Relaxed point defects in Zn3B2O6 (R3c)

Each is one defect in a periodic cell, named by the atoms that it adds and removes. Nearby atoms may have rearranged, and its site needn't be the most stable one. Unless it was free, the lattice is the bulk crystal's, which may come from another functional.

F in place of one O atom (B16FO47Zn24, charge +1), loosely relaxed in r2SCAN:
88
Lattice="0 9.3943 4.0137 8.1357 -4.6972 4.0137 8.1357 4.6972 -4.0137" pbc="T T T"
F 9.31 5.3 -2.688
O 8.047 3.343 -2.468
B 8.045 4.678 -2.524
O 7.006 5.513 -2.412
Zn 6.944 2.495 -0.967
Zn 6.787 6.83 -0.867
O 4.225 0.974 -0.539
O 12.369 0.959 -0.505
B 4.083 2.344 -0.519
B 12.243 2.329 -0.472
O 2.824 2.912 -0.513
O 8.27 8.019 -0.496
B 8.133 9.391 -0.514
O 6.871 9.946 -0.516
O 9.249 10.193 -0.482
O 10.994 2.91 -0.447
O 13.36 3.132 -0.394
O 5.195 3.152 -0.445
Zn 11.022 4.832 -0.366
O 8.101 3.317 0.446
B 8.131 4.687 0.442
O 9.314 5.385 0.36
O 6.962 5.412 0.505
Zn 5.234 0.151 0.995
Zn 13.374 0.161 1.024
Zn 9.701 2.366 0.978
Zn 1.625 2.646 1.033
Zn 9.275 7.211 1.037
Zn 5.654 9.464 1.021
Zn 9.477 11.518 1.01
Zn 13.638 4.433 1.138
Zn 5.364 4.473 1.055
O 12.035 5.608 1.369
O 2.972 7.865 1.419
O 7.99 -1.394 1.508
B 8.114 -0.022 1.491
O 9.37 0.545 1.502
O 6.996 0.782 1.527
B 12.184 7.003 1.473
B 4.087 7.054 1.5
O 11.063 7.79 1.514
O 3.943 5.687 1.572
O 5.341 7.625 1.565
O 13.427 7.569 1.572
O 4.074 0.985 2.396
O 10.977 2.995 2.409
O 6.944 10.063 2.435
O 12.25 0.978 2.455
B 4.062 2.358 2.452
B 12.187 2.35 2.477
O 2.849 3.02 2.472
O 5.23 3.073 2.487
O 8.186 8.034 2.48
B 8.153 9.41 2.463
O 9.329 10.129 2.452
O 13.352 3.085 2.554
Zn 2.798 9.171 2.931
Zn 6.939 -2.21 2.986
Zn 10.631 0.055 2.95
Zn 6.844 2.122 3.01
Zn 14.713 7.113 3.036
Zn 10.928 9.162 2.984
Zn 11.017 4.799 3.081
Zn 2.895 4.881 3.074
Zn 6.575 7.114 3.075
O 8.272 3.325 3.527
B 8.133 4.696 3.512
O 9.254 5.504 3.473
O 6.88 5.265 3.592
O 9.381 0.611 4.446
O 12.199 5.681 4.382
O 2.9 7.77 4.377
O 11.067 7.781 4.45
O 8.073 -1.378 4.466
B 8.146 0.002 4.46
O 6.996 0.75 4.48
O 4.008 5.662 4.535
B 4.064 7.042 4.484
B 12.236 7.057 4.453
O 5.284 7.676 4.515
O 13.457 7.694 4.511
Zn 9.33 2.483 5.009
Zn 9.448 6.831 4.975
Zn 5.635 4.741 5.083
O 9.319 5.41 6.407
O 8.206 3.299 6.469
B 8.157 4.676 6.464
O 6.933 5.306 6.524

F in place of one O atom (B16FO47Zn24, charge -1), loosely relaxed in r2SCAN:
88
Lattice="0 9.3943 4.0137 8.1357 -4.6972 4.0137 8.1357 4.6972 -4.0137" pbc="T T T"
B 8.212 4.725 -2.512
O 8.107 3.339 -2.347
O 7.052 5.482 -2.299
Zn 10.316 4.9 -1.264
Zn 6.94 2.552 -0.953
Zn 6.841 6.803 -0.843
O 10.969 3.026 -0.608
O 4.206 0.929 -0.528
B 12.213 2.443 -0.515
O 13.375 3.191 -0.492
O 6.88 9.964 -0.472
O 12.325 1.064 -0.369
B 4.032 2.297 -0.436
O 5.155 3.106 -0.391
B 8.136 9.391 -0.421
O 9.253 10.194 -0.434
O 2.772 2.833 -0.338
O 8.254 8.026 -0.299
F 0.64 0.3 0.176
O 8.072 3.295 0.526
O 9.364 5.296 0.55
B 8.147 4.671 0.552
O 6.979 5.409 0.596
Zn 9.772 2.427 0.899
Zn 13.54 4.462 1.039
Zn 5.645 9.501 1.035
Zn 9.474 11.545 1.035
Zn 5.224 0.158 1.067
Zn 13.446 0.204 1.07
Zn 5.389 4.424 1.1
Zn 9.33 7.127 1.171
Zn 1.532 2.208 1.31
O 3.004 7.822 1.377
B 8.154 0.013 1.542
O 7.017 0.79 1.538
B 4.12 7.034 1.493
O 5.364 7.638 1.523
O 13.469 7.657 1.549
O 8.04 -1.36 1.604
O 9.405 0.596 1.55
O 4.007 5.674 1.645
O 12.139 5.69 1.568
B 12.231 7.059 1.552
O 11.092 7.833 1.623
O 11.026 2.983 2.37
O 12.256 0.939 2.543
O 4.079 0.974 2.458
B 4.088 2.342 2.547
B 12.222 2.316 2.473
O 13.4 3.035 2.476
B 8.163 9.434 2.524
O 6.951 10.079 2.453
O 9.337 10.151 2.497
O 2.901 3.036 2.598
O 5.277 3.047 2.551
O 8.215 8.059 2.61
Zn 2.772 9.203 2.825
Zn 10.637 -0.036 3.04
Zn 6.895 2.102 3.049
Zn 11.024 4.828 2.978
Zn 6.556 7.128 3.033
Zn 14.703 7.118 3.031
Zn 10.955 9.228 3.041
Zn 7.014 -2.215 3.109
Zn 2.891 4.878 3.103
O 9.253 5.565 3.278
B 8.164 4.73 3.443
O 8.309 3.363 3.504
O 6.909 5.296 3.561
O 2.887 7.784 4.314
B 8.199 -0.048 4.534
O 9.402 0.617 4.494
O 7.029 0.685 4.484
O 12.156 5.702 4.456
B 4.056 7.075 4.459
B 12.214 7.079 4.496
O 5.277 7.707 4.47
O 13.438 7.723 4.501
O 11.056 7.822 4.503
O 8.145 -1.425 4.589
O 4.005 5.698 4.575
Zn 9.385 6.87 4.831
Zn 9.339 2.495 4.993
Zn 5.673 4.803 5.047
O 9.343 5.269 5.947
O 8.158 3.27 6.393
B 8.173 4.661 6.372
O 6.966 5.355 6.464
